Relaxed structures from a DFT study of interstitial C at the coincidence interface of NiAl(110) with two sheets of graphene

They can include metastable forms and reference structures, such as a clean host or a free molecule. Learned potentials proposed many of the starting structures, and made any amorphous part.

A periodic cell (Al64CNi64), relaxed in r2SCAN+rVV10:
129
Lattice="11.4287 0 0 0 11.4287 0 0 0 11.4287" pbc="T T T"
C 1.428 0.005 0
Ni 3.227 0.009 -0.001
Ni 5.772 0.005 0
Ni 8.513 0.005 0
Ni 11.057 0.001 0.001
Ni 2.897 2.894 0.001
Ni 5.736 2.902 0
Ni 8.549 2.902 -0.001
Ni 11.387 2.896 -0.001
Ni 2.863 5.718 -0.001
Ni 5.72 5.72 0
Ni 8.565 5.719 0
Ni 11.421 5.72 0
Ni 2.897 8.543 0.001
Ni 5.736 8.537 0.001
Ni 8.549 8.537 0
Ni 11.388 8.545 -0.001
Al 1.427 1.443 1.437
Al 7.143 1.454 1.448
Al 1.427 4.285 1.415
Al 4.293 4.301 1.437
Al 7.142 4.308 1.445
Al 9.992 4.301 1.437
Al 4.292 7.137 1.437
Al 7.142 7.13 1.445
Al 9.992 7.138 1.437
Al 1.428 7.155 1.416
Al 1.429 9.995 1.437
Al 7.142 9.985 1.449
Al 4.359 1.473 1.469
Al 9.926 1.472 1.467
Al 4.358 9.968 1.467
Al 9.925 9.965 1.469
Ni 2.86 2.841 2.835
Ni 11.423 2.841 2.836
Ni 0.013 5.719 2.848
Ni 2.842 5.719 2.848
Ni 2.861 8.598 2.836
Ni 11.424 8.599 2.836
Ni 2.896 0.005 2.891
Ni 5.735 0.006 2.897
Ni 8.548 0.005 2.897
Ni 11.388 0.005 2.89
Ni 5.73 2.892 2.888
Ni 8.556 2.892 2.888
Ni 5.702 5.719 2.878
Ni 8.582 5.72 2.878
Ni 5.729 8.546 2.887
Ni 8.554 8.547 2.888
Al 1.428 1.421 4.279
Al 4.292 1.442 4.297
Al 7.142 1.45 4.304
Al 9.993 1.442 4.296
Al 1.428 4.28 4.275
Al 4.263 4.293 4.287
Al 7.143 4.31 4.305
Al 10.021 4.293 4.288
Al 4.263 7.146 4.287
Al 7.142 7.128 4.305
Al 10.021 7.146 4.287
Al 1.428 7.159 4.274
Al 1.428 10.019 4.279
Al 4.292 9.997 4.296
Al 7.142 9.989 4.303
Al 9.993 9.996 4.296
Ni 2.863 0.006 5.714
Ni 5.72 0.005 5.715
Ni 8.564 0.005 5.714
Ni 11.421 0.004 5.714
Ni 0.014 2.854 5.715
Ni 2.842 2.853 5.714
Ni 5.702 2.883 5.715
Ni 8.582 2.883 5.715
Ni 0.024 5.72 5.714
Ni 2.832 5.719 5.715
Ni 5.683 5.719 5.714
Ni 8.601 5.72 5.714
Ni 0.014 8.585 5.714
Ni 2.842 8.585 5.713
Ni 5.702 8.556 5.714
Ni 8.582 8.556 5.714
Al 1.428 1.42 7.149
Al 4.292 1.442 7.132
Al 7.143 1.45 7.125
Al 9.993 1.442 7.132
Al 4.263 4.292 7.141
Al 7.143 4.31 7.124
Al 10.021 4.293 7.141
Al 4.263 7.146 7.141
Al 7.142 7.128 7.123
Al 10.021 7.146 7.141
Al 1.428 10.018 7.149
Al 4.291 9.997 7.132
Al 7.142 9.989 7.125
Al 9.993 9.996 7.132
Al 1.428 4.28 7.154
Al 1.428 7.159 7.154
Ni 2.896 0.005 8.538
Ni 5.736 0.005 8.532
Ni 8.549 0.004 8.531
Ni 11.388 0.005 8.537
Ni 5.73 2.892 8.54
Ni 8.556 2.892 8.541
Ni 5.729 8.547 8.541
Ni 8.554 8.547 8.54
Ni 2.86 2.84 8.593
Ni 11.423 2.841 8.593
Ni 0.014 5.72 8.581
Ni 2.842 5.72 8.58
Ni 5.702 5.719 8.551
Ni 8.582 5.72 8.55
Ni 2.861 8.598 8.593
Ni 11.425 8.598 8.593
Al 1.427 1.443 9.991
Al 4.359 1.473 9.96
Al 7.143 1.454 9.98
Al 9.927 1.471 9.961
Al 1.428 4.284 10.013
Al 4.292 4.301 9.991
Al 7.142 4.309 9.984
Al 9.992 4.302 9.992
Al 4.292 7.137 9.992
Al 7.142 7.13 9.984
Al 9.992 7.138 9.991
Al 1.428 7.154 10.014
Al 1.428 9.996 9.991
Al 4.358 9.967 9.962
Al 7.142 9.985 9.98
Al 9.925 9.966 9.959

A periodic cell (Al64CNi64), relaxed in r2SCAN+rVV10:
129
Lattice="11.4287 0 0 0 11.4287 0 0 0 11.4287" pbc="T T T"
Ni 5.726 2.868 0.001
Ni 8.559 2.869 0.002
Ni 2.869 5.726 0.001
Ni 5.718 5.719 0.048
Ni 8.567 5.719 0.048
Ni 11.417 5.727 0.001
Ni 2.868 8.56 0.001
Ni 5.718 8.568 0.048
Ni 8.567 8.568 0.048
Ni 11.416 8.561 0.001
Ni 5.725 11.417 0.002
Ni 8.558 11.417 0.001
Al 1.428 1.428 1.011
Al 4.281 1.429 1.381
Al 7.142 1.429 1.436
Al 10.003 1.429 1.381
Al 1.428 4.282 1.381
Al 4.263 4.264 1.436
Al 10.022 4.263 1.436
Al 1.428 7.143 1.436
Al 1.427 10.004 1.381
Al 4.262 10.022 1.436
Al 10.022 10.023 1.437
Al 7.142 4.271 1.455
Al 4.27 7.143 1.455
Al 7.142 7.143 1.466
Al 10.014 7.143 1.455
Al 7.142 10.015 1.455
Ni 5.684 0.025 2.863
Ni 8.601 0.025 2.863
Ni 0.05 0.052 2.864
Ni 2.804 0.05 2.862
C 1.428 1.429 2.863
Ni 0.051 2.807 2.863
Ni 2.806 2.805 2.862
Ni 5.684 2.832 2.863
Ni 8.601 2.832 2.862
Ni 0.025 5.685 2.863
Ni 2.831 5.685 2.863
Ni 5.694 5.695 2.863
Ni 8.59 5.695 2.862
Ni 0.024 8.601 2.862
Ni 2.831 8.601 2.863
Ni 5.694 8.591 2.863
Ni 8.59 8.591 2.863
Al 4.281 1.429 4.344
Al 7.142 1.429 4.29
Al 10.003 1.429 4.344
Al 1.429 4.282 4.345
Al 4.262 4.263 4.289
Al 7.142 4.271 4.271
Al 10.022 4.264 4.29
Al 1.427 7.143 4.29
Al 4.27 7.143 4.271
Al 7.142 7.143 4.26
Al 10.014 7.143 4.271
Al 1.427 10.004 4.344
Al 4.262 10.023 4.29
Al 7.142 10.015 4.271
Al 10.022 10.023 4.289
Al 1.428 1.429 4.715
Ni 5.726 2.869 5.725
Ni 8.559 2.869 5.724
Ni 2.868 5.726 5.724
Ni 5.717 5.718 5.678
Ni 8.566 5.718 5.678
Ni 11.416 5.726 5.725
Ni 2.868 8.56 5.724
Ni 5.717 8.568 5.677
Ni 8.566 8.568 5.678
Ni 11.416 8.56 5.724
Ni 5.725 11.418 5.724
Ni 8.558 11.418 5.724
Ni 2.898 2.898 5.844
Ni 11.387 2.898 5.844
Ni 2.898 11.389 5.844
Ni 11.387 11.388 5.844
Al 7.142 1.429 7.145
Al 7.142 4.309 7.135
Al 1.428 7.143 7.145
Al 4.308 7.143 7.135
Al 7.142 7.143 7.114
Al 9.976 7.143 7.135
Al 7.142 9.978 7.135
Al 4.32 1.429 7.177
Al 9.964 1.429 7.176
Al 1.428 4.321 7.177
Al 4.324 4.325 7.161
Al 9.961 4.325 7.161
Al 1.428 9.966 7.176
Al 4.324 9.962 7.161
Al 9.96 9.962 7.16
Al 1.428 1.429 7.259
Ni 2.9 2.901 8.577
Ni 5.746 2.878 8.577
Ni 8.539 2.878 8.578
Ni 11.383 2.901 8.578
Ni 2.877 5.746 8.577
Ni 5.741 5.743 8.578
Ni 8.543 5.742 8.578
Ni 11.408 5.746 8.578
Ni 2.876 8.54 8.577
Ni 5.741 8.545 8.577
Ni 8.544 8.544 8.577
Ni 11.407 8.54 8.577
Ni 2.901 11.385 8.577
Ni 5.745 11.408 8.577
Ni 8.539 11.409 8.577
Ni 11.384 11.385 8.577
Al 1.428 1.429 9.896
Al 4.32 1.429 9.978
Al 7.142 1.429 10.009
Al 9.964 1.429 9.978
Al 1.428 4.321 9.978
Al 4.324 4.324 9.994
Al 7.143 4.309 10.02
Al 9.961 4.325 9.994
Al 1.428 7.143 10.009
Al 4.308 7.143 10.02
Al 7.142 7.143 10.04
Al 9.977 7.143 10.019
Al 1.427 9.966 9.978
Al 4.324 9.962 9.993
Al 7.142 9.977 10.019
Al 9.96 9.962 9.993
Ni 2.897 2.899 11.311
Ni 11.387 2.897 11.311
Ni 2.897 11.388 11.31
Ni 11.386 11.388 11.31

A periodic cell (Al54C81Ni54), relaxed in r2SCAN+rVV10 with the first 58 atoms held:
189
Lattice="8.5725 0 0 0 12.1234 0 -4.1205 0 20.717" pbc="T T T"
C -2.242 1.199 15.523
C -0.816 1.199 15.523
C 2.044 1.199 15.521
C 3.47 1.199 15.521
C -2.959 2.412 15.52
C -0.099 2.412 15.523
C 1.327 2.412 15.523
C 4.187 2.412 15.52
C -2.242 3.624 15.518
C -0.817 3.624 15.521
C 2.045 3.624 15.52
C 3.47 3.624 15.517
C -2.959 4.836 15.518
C -0.098 4.836 15.52
C 1.327 4.836 15.518
C 4.188 4.836 15.517
C -2.242 6.049 15.521
C -0.816 6.049 15.519
C 2.044 6.049 15.517
C 3.47 6.049 15.518
C -2.959 7.262 15.518
C -0.098 7.261 15.52
C 1.327 7.261 15.518
C 4.188 7.262 15.517
C -2.242 8.473 15.518
C -0.817 8.473 15.521
C 2.045 8.473 15.52
C 3.47 8.473 15.517
C -2.959 9.685 15.52
C -0.099 9.686 15.523
C 1.327 9.686 15.523
C 4.187 9.686 15.52
C -2.242 10.898 15.523
C -0.816 10.898 15.523
C 2.044 10.899 15.521
C 3.47 10.899 15.521
C -2.96 12.11 15.522
C -0.098 12.11 15.523
C 1.327 12.11 15.521
C 4.188 12.11 15.52
Al -2.02 2.006 19.077
Al 0.838 2.009 19.075
Al 3.696 2.007 19.075
Al -2.019 6.049 19.073
Al 0.839 6.049 19.079
Al 3.695 6.049 19.073
Al -2.02 10.091 19.077
Al 0.838 10.088 19.075
Al 3.696 10.09 19.075
Ni -3.449 4.03 19.255
Ni -0.593 4.028 19.253
Ni 2.267 4.027 19.254
Ni -3.449 8.068 19.255
Ni -0.593 8.07 19.253
Ni 2.267 8.07 19.254
Ni -3.45 12.11 19.255
Ni -0.588 12.11 19.254
Ni 2.263 12.11 19.255
Al 7.815 4.029 0.45
Al 7.815 8.069 0.45
Al 7.814 12.109 0.449
Ni 0.667 2.007 0.475
Ni 3.529 2.007 0.476
Ni 6.39 2.008 0.475
Al 2.098 4.027 0.451
Al 4.959 4.027 0.45
Ni 3.528 6.045 0.472
Ni 0.673 6.051 0.474
Ni 6.385 6.051 0.474
Al 2.103 8.069 0.452
Al 4.954 8.069 0.451
Ni 0.672 10.088 0.474
Ni 3.529 10.093 0.473
Ni 6.384 10.087 0.474
Al 2.098 12.111 0.45
Al 4.959 12.111 0.452
Al 2.086 2.007 2.484
Al 4.969 2.007 2.484
Al 7.814 2.007 2.493
Ni 0.663 4.028 2.468
Ni 3.528 4.021 2.463
Ni 6.393 4.028 2.467
Al 2.101 6.046 2.481
Al 4.954 6.046 2.481
Al 7.814 6.049 2.478
Ni 0.674 8.069 2.47
Ni 3.528 8.069 2.474
Ni 6.382 8.069 2.47
Al 2.101 10.091 2.481
Al 4.954 10.091 2.481
Al 7.814 10.088 2.478
Ni 0.663 12.109 2.467
Ni 3.527 12.117 2.463
Ni 6.393 12.11 2.468
Ni 0.647 2.007 4.542
Ni 3.526 2.007 4.471
Ni 6.408 2.006 4.542
Al -0.759 4.03 4.52
Al 2.089 4.03 4.491
Al 4.966 4.03 4.49
Ni 3.527 6.048 4.509
Ni 0.665 6.062 4.496
Ni 6.39 6.063 4.495
Al -0.759 8.068 4.491
Al 2.102 8.068 4.502
Al 4.952 8.068 4.502
Ni 0.664 10.074 4.495
Ni 3.527 10.088 4.508
Ni 6.39 10.074 4.496
Al -0.759 12.106 4.52
Al 2.088 12.106 4.49
Al 4.965 12.107 4.49
Al 2.131 2.006 6.478
Al 4.92 2.006 6.476
Ni 0.678 4.019 6.534
Ni 3.527 4.048 6.477
Ni 6.373 4.018 6.534
Al -0.76 6.034 6.514
Al 2.092 6.056 6.519
Al 4.962 6.056 6.516
Ni 0.655 8.068 6.518
Ni 3.527 8.068 6.525
Ni 6.398 8.068 6.518
Al -0.759 10.101 6.514
Al 2.091 10.08 6.516
Al 4.961 10.08 6.517
Ni 0.68 12.117 6.534
Ni 3.526 12.088 6.477
Ni 6.373 12.117 6.533
Al -0.76 2.006 6.624
Ni 3.525 2.006 8.424
Ni 0.651 6.036 8.435
Ni 6.398 6.037 8.432
Ni 3.53 6.096 8.433
Ni 3.523 10.04 8.432
Ni 0.657 10.1 8.434
Ni 6.397 10.098 8.433
Ni 0.984 2.009 8.542
Ni 6.065 2.007 8.537
Al 2.159 4.096 8.626
Al 4.894 4.093 8.628
Al -0.76 8.069 8.642
Al 2.071 8.065 8.627
Al 4.982 8.069 8.631
Al 2.158 12.044 8.63
Al 4.894 12.041 8.626
Al -0.761 12.1 8.65
Al -0.762 4.032 8.654
C -0.763 2.004 8.951
C -1.534 0 12.187
C 1.327 0 12.184
C 2.752 0 12.181
C 5.614 0 12.185
C -0.815 1.212 12.193
C 0.609 1.212 12.191
C 3.471 1.212 12.184
C 4.895 1.212 12.186
C -1.534 2.424 12.191
C 1.328 2.424 12.187
C 2.752 2.424 12.185
C 5.615 2.424 12.188
C -0.816 3.636 12.183
C 0.609 3.636 12.182
C 3.471 3.636 12.181
C 4.896 3.636 12.181
C -1.534 4.85 12.181
C 1.327 4.849 12.178
C 2.752 4.849 12.177
C 5.614 4.85 12.181
C -0.815 6.061 12.181
C 0.608 6.061 12.176
C 3.471 6.061 12.176
C 4.895 6.061 12.18
C -1.534 7.273 12.179
C 1.327 7.274 12.177
C 2.752 7.274 12.176
C 5.614 7.273 12.179
C -0.816 8.486 12.178
C 0.609 8.486 12.179
C 3.47 8.486 12.179
C 4.895 8.486 12.177
C -1.535 9.699 12.182
C 1.328 9.698 12.181
C 2.752 9.698 12.181
C 5.614 9.699 12.182
C -0.815 10.91 12.186
C 0.609 10.91 12.184
C 3.471 10.91 12.182
C 4.895 10.91 12.184

A periodic cell (Al54C81Ni54), relaxed in r2SCAN+rVV10 with the first 58 atoms held:
189
Lattice="8.5725 0 0 0 12.1234 0 -4.1205 0 20.717" pbc="T T T"
C -2.242 1.199 15.523
C -0.816 1.199 15.523
C 2.044 1.199 15.521
C 3.47 1.199 15.521
C -2.959 2.412 15.52
C -0.099 2.412 15.523
C 1.327 2.412 15.523
C 4.187 2.412 15.52
C -2.242 3.624 15.518
C -0.817 3.624 15.521
C 2.045 3.624 15.52
C 3.47 3.624 15.517
C -2.959 4.836 15.518
C -0.098 4.836 15.52
C 1.327 4.836 15.518
C 4.188 4.836 15.517
C -2.242 6.049 15.521
C -0.816 6.049 15.519
C 2.044 6.049 15.517
C 3.47 6.049 15.518
C -2.959 7.262 15.518
C -0.098 7.261 15.52
C 1.327 7.261 15.518
C 4.188 7.262 15.517
C -2.242 8.473 15.518
C -0.817 8.473 15.521
C 2.045 8.473 15.52
C 3.47 8.473 15.517
C -2.959 9.685 15.52
C -0.099 9.686 15.523
C 1.327 9.686 15.523
C 4.187 9.686 15.52
C -2.242 10.898 15.523
C -0.816 10.898 15.523
C 2.044 10.899 15.521
C 3.47 10.899 15.521
C -2.96 12.11 15.522
C -0.098 12.11 15.523
C 1.327 12.11 15.521
C 4.188 12.11 15.52
Al -2.02 2.006 19.077
Al 0.838 2.009 19.075
Al 3.696 2.007 19.075
Al -2.019 6.049 19.073
Al 0.839 6.049 19.079
Al 3.695 6.049 19.073
Al -2.02 10.091 19.077
Al 0.838 10.088 19.075
Al 3.696 10.09 19.075
Ni -3.449 4.03 19.255
Ni -0.593 4.028 19.253
Ni 2.267 4.027 19.254
Ni -3.449 8.068 19.255
Ni -0.593 8.07 19.253
Ni 2.267 8.07 19.254
Ni -3.45 12.11 19.255
Ni -0.588 12.11 19.254
Ni 2.263 12.11 19.255
Al 4.958 4.029 0.449
Al 4.958 8.069 0.449
Ni 0.672 2.007 0.476
Ni 3.534 2.007 0.475
Ni 6.383 2.007 0.475
Al 2.103 4.026 0.451
Al 7.814 4.026 0.451
Ni 0.672 6.045 0.472
Ni 3.527 6.051 0.474
Ni 6.389 6.051 0.474
Al 2.098 8.069 0.451
Al 7.819 8.069 0.452
Ni 0.672 10.093 0.473
Ni 3.529 10.087 0.474
Ni 6.389 10.087 0.474
Al 2.103 12.111 0.451
Al 4.958 12.108 0.451
Al 7.813 12.111 0.451
Al 2.115 2.006 2.484
Al 4.959 2.007 2.494
Al 7.803 2.006 2.484
Ni 0.673 4.02 2.463
Ni 3.538 4.028 2.467
Ni 6.38 4.027 2.467
Al 2.099 6.045 2.481
Al 4.959 6.049 2.477
Al 7.819 6.045 2.481
Ni 0.673 8.068 2.473
Ni 3.527 8.068 2.469
Ni 6.391 8.068 2.469
Al 2.099 10.091 2.481
Al 4.959 10.087 2.478
Al 7.819 10.091 2.481
Ni 0.673 12.116 2.463
Ni 3.537 12.109 2.468
Ni 6.38 12.109 2.468
Ni 0.673 2.006 4.472
Ni 3.554 2.006 4.543
Ni 6.365 2.006 4.543
Al -0.766 4.029 4.49
Al 2.112 4.029 4.491
Al 4.96 4.029 4.52
Ni 0.673 6.048 4.508
Ni 3.536 6.062 4.495
Ni 6.383 6.062 4.495
Al -0.752 8.068 4.502
Al 2.098 8.067 4.502
Al 4.959 8.068 4.491
Ni 0.673 10.087 4.508
Ni 3.536 10.073 4.495
Ni 6.382 10.073 4.495
Al -0.765 12.106 4.49
Al 2.112 12.106 4.491
Al 4.959 12.105 4.52
Al -0.721 2.005 6.477
Al 2.069 2.006 6.478
Ni 0.673 4.047 6.477
Ni 3.521 4.018 6.533
Ni 6.399 4.017 6.534
Al 4.96 6.034 6.513
Al -0.762 6.055 6.516
Al 2.108 6.055 6.518
Ni 0.673 8.067 6.525
Ni 3.545 8.066 6.517
Ni 6.374 8.068 6.518
Al -0.761 10.079 6.517
Al 2.108 10.079 6.516
Al 4.959 10.101 6.514
Ni 0.674 12.087 6.477
Ni 3.52 12.117 6.535
Ni 6.399 12.116 6.532
Al 4.96 2.005 6.625
Ni 0.675 2.005 8.424
Ni 3.548 6.035 8.434
Ni 6.375 6.035 8.432
Ni 0.671 6.095 8.433
Ni 0.675 10.039 8.433
Ni 3.543 10.099 8.433
Ni 6.375 10.097 8.433
Ni 3.215 2.004 8.541
Ni 6.707 2.008 8.539
Al -0.693 4.093 8.629
Al 2.042 4.094 8.624
Al -0.782 8.068 8.63
Al 2.13 8.065 8.627
Al 4.96 8.068 8.641
Al -0.695 12.041 8.624
Al 2.041 12.041 8.631
Al 4.959 4.032 8.654
Al 4.963 12.1 8.651
C 4.962 2.004 8.953
C -1.615 0.019 12.184
C 1.247 0.019 12.182
C 2.672 0.019 12.183
C 5.533 0.019 12.187
C -0.896 1.231 12.186
C 0.528 1.231 12.183
C 3.39 1.231 12.189
C 4.814 1.231 12.192
C -1.615 2.443 12.188
C 1.247 2.443 12.184
C 2.671 2.443 12.185
C 5.534 2.443 12.192
C -0.896 3.655 12.182
C 0.529 3.655 12.181
C 3.39 3.655 12.183
C 4.815 3.655 12.184
C -1.614 4.869 12.183
C 1.247 4.868 12.18
C 2.672 4.868 12.179
C 5.533 4.869 12.183
C -0.896 6.08 12.184
C 0.528 6.08 12.18
C 3.391 6.08 12.18
C 4.814 6.08 12.184
C -1.615 7.292 12.182
C 1.247 7.292 12.18
C 2.672 7.292 12.179
C 5.533 7.292 12.183
C -0.896 8.505 12.181
C 0.529 8.505 12.181
C 3.39 8.505 12.182
C 4.815 8.505 12.181
C -1.615 9.718 12.183
C 1.247 9.717 12.183
C 2.671 9.717 12.184
C 5.534 9.718 12.185
C -0.896 10.929 12.184
C 0.528 10.929 12.183
C 3.39 10.929 12.184
C 4.815 10.929 12.186

A periodic cell (Al54C81Ni54), relaxed in r2SCAN+rVV10 with the first 58 atoms held:
189
Lattice="8.5725 0 0 0 12.1234 0 -4.1205 0 20.717" pbc="T T T"
C -2.242 1.199 15.523
C -0.816 1.199 15.523
C 2.044 1.199 15.521
C 3.47 1.199 15.521
C -2.959 2.412 15.52
C -0.099 2.412 15.523
C 1.327 2.412 15.523
C 4.187 2.412 15.52
C -2.242 3.624 15.518
C -0.817 3.624 15.521
C 2.045 3.624 15.52
C 3.47 3.624 15.517
C -2.959 4.836 15.518
C -0.098 4.836 15.52
C 1.327 4.836 15.518
C 4.188 4.836 15.517
C -2.242 6.049 15.521
C -0.816 6.049 15.519
C 2.044 6.049 15.517
C 3.47 6.049 15.518
C -2.959 7.262 15.518
C -0.098 7.261 15.52
C 1.327 7.261 15.518
C 4.188 7.262 15.517
C -2.242 8.473 15.518
C -0.817 8.473 15.521
C 2.045 8.473 15.52
C 3.47 8.473 15.517
C -2.959 9.685 15.52
C -0.099 9.686 15.523
C 1.327 9.686 15.523
C 4.187 9.686 15.52
C -2.242 10.898 15.523
C -0.816 10.898 15.523
C 2.044 10.899 15.521
C 3.47 10.899 15.521
C -2.96 12.11 15.522
C -0.098 12.11 15.523
C 1.327 12.11 15.521
C 4.188 12.11 15.52
Al -2.02 2.006 19.077
Al 0.838 2.009 19.075
Al 3.696 2.007 19.075
Al -2.019 6.049 19.073
Al 0.839 6.049 19.079
Al 3.695 6.049 19.073
Al -2.02 10.091 19.077
Al 0.838 10.088 19.075
Al 3.696 10.09 19.075
Ni -3.449 4.03 19.255
Ni -0.593 4.028 19.253
Ni 2.267 4.027 19.254
Ni -3.449 8.068 19.255
Ni -0.593 8.07 19.253
Ni 2.267 8.07 19.254
Ni -3.45 12.11 19.255
Ni -0.588 12.11 19.254
Ni 2.263 12.11 19.255
Al 7.815 4.027 0.449
Al 7.815 8.071 0.45
Al 7.814 12.111 0.45
Ni 0.673 2.005 0.474
Ni 3.529 2.011 0.473
Ni 6.385 2.005 0.474
Al 2.098 4.029 0.451
Al 4.959 4.03 0.45
Ni 0.667 6.049 0.474
Ni 3.528 6.049 0.475
Ni 6.391 6.049 0.475
Al 2.098 8.068 0.451
Al 4.959 8.068 0.45
Ni 0.672 10.092 0.474
Ni 3.529 10.087 0.473
Ni 6.384 10.092 0.474
Al 2.104 12.111 0.451
Al 4.954 12.11 0.453
Al 2.102 2.01 2.481
Al 4.955 2.01 2.481
Al 7.814 2.007 2.478
Ni 0.663 4.028 2.467
Ni 3.528 4.035 2.463
Ni 6.393 4.028 2.467
Al 2.086 6.049 2.483
Al 4.97 6.049 2.483
Al 7.815 6.049 2.493
Ni 0.663 8.07 2.468
Ni 3.528 8.062 2.463
Ni 6.393 8.07 2.467
Al 2.102 10.088 2.481
Al 4.955 10.088 2.481
Al 7.814 10.091 2.478
Ni 0.674 12.111 2.469
Ni 3.528 12.111 2.474
Ni 6.382 12.111 2.47
Ni 0.664 1.993 4.495
Ni 3.528 2.008 4.509
Ni 6.391 1.993 4.496
Al -0.759 4.026 4.52
Al 2.089 4.026 4.49
Al 4.966 4.026 4.49
Ni 0.647 6.05 4.543
Ni 3.527 6.049 4.471
Ni 6.408 6.05 4.542
Al -0.759 8.073 4.52
Al 2.089 8.073 4.491
Al 4.966 8.073 4.49
Ni 0.665 10.106 4.495
Ni 3.528 10.091 4.508
Ni 6.391 10.105 4.495
Al -0.758 12.111 4.492
Al 2.103 12.111 4.502
Al 4.953 12.111 4.502
Al -0.758 2.022 6.515
Al 2.092 2 6.516
Al 4.962 2 6.518
Ni 0.679 4.037 6.534
Ni 3.528 4.008 6.476
Ni 6.374 4.038 6.535
Al 2.132 6.049 6.478
Al 4.921 6.05 6.475
Ni 0.679 8.062 6.534
Ni 3.528 8.091 6.476
Ni 6.374 8.062 6.534
Al -0.759 10.078 6.514
Al 2.092 10.099 6.517
Al 4.962 10.099 6.517
Ni 0.657 12.111 6.518
Ni 3.527 12.111 6.525
Ni 6.399 12.111 6.518
Al -0.759 6.05 6.625
Ni 0.658 2.019 8.434
Ni 3.525 1.958 8.433
Ni 6.399 2.021 8.434
Ni 3.527 6.05 8.423
Ni 0.657 10.081 8.434
Ni 3.526 10.141 8.433
Ni 6.398 10.079 8.434
Ni 6.065 6.048 8.536
Ni 0.983 6.051 8.541
Al 2.159 3.964 8.623
Al 4.893 3.961 8.63
Al 2.16 8.136 8.624
Al 4.895 8.138 8.629
Al -0.76 12.111 8.638
Al 2.071 12.111 8.632
Al 4.984 12.112 8.629
Al -0.758 4.021 8.655
Al -0.76 8.078 8.655
C -0.763 6.05 8.954
C -0.812 1.195 12.18
C 0.613 1.195 12.177
C 3.475 1.195 12.178
C 4.899 1.195 12.179
C -1.531 2.406 12.18
C 1.332 2.407 12.179
C 2.756 2.407 12.179
C 5.618 2.406 12.181
C -0.812 3.619 12.18
C 0.613 3.619 12.18
C 3.475 3.619 12.18
C 4.899 3.619 12.179
C -1.53 4.832 12.188
C 1.332 4.832 12.184
C 2.756 4.832 12.181
C 5.618 4.832 12.184
C -0.811 6.044 12.194
C 0.613 6.044 12.19
C 3.475 6.044 12.182
C 4.899 6.044 12.185
C -1.53 7.256 12.189
C 1.332 7.256 12.185
C 2.756 7.256 12.182
C 5.618 7.256 12.185
C -0.812 8.469 12.182
C 0.613 8.469 12.181
C 3.475 8.469 12.182
C 4.899 8.469 12.18
C -1.531 9.681 12.182
C 1.332 9.681 12.18
C 2.756 9.681 12.181
C 5.618 9.681 12.182
C -0.812 10.893 12.181
C 0.613 10.893 12.178
C 3.475 10.893 12.178
C 4.899 10.893 12.18
C -1.53 12.106 12.18
C 1.331 12.106 12.176
C 2.756 12.106 12.175
C 5.617 12.106 12.18
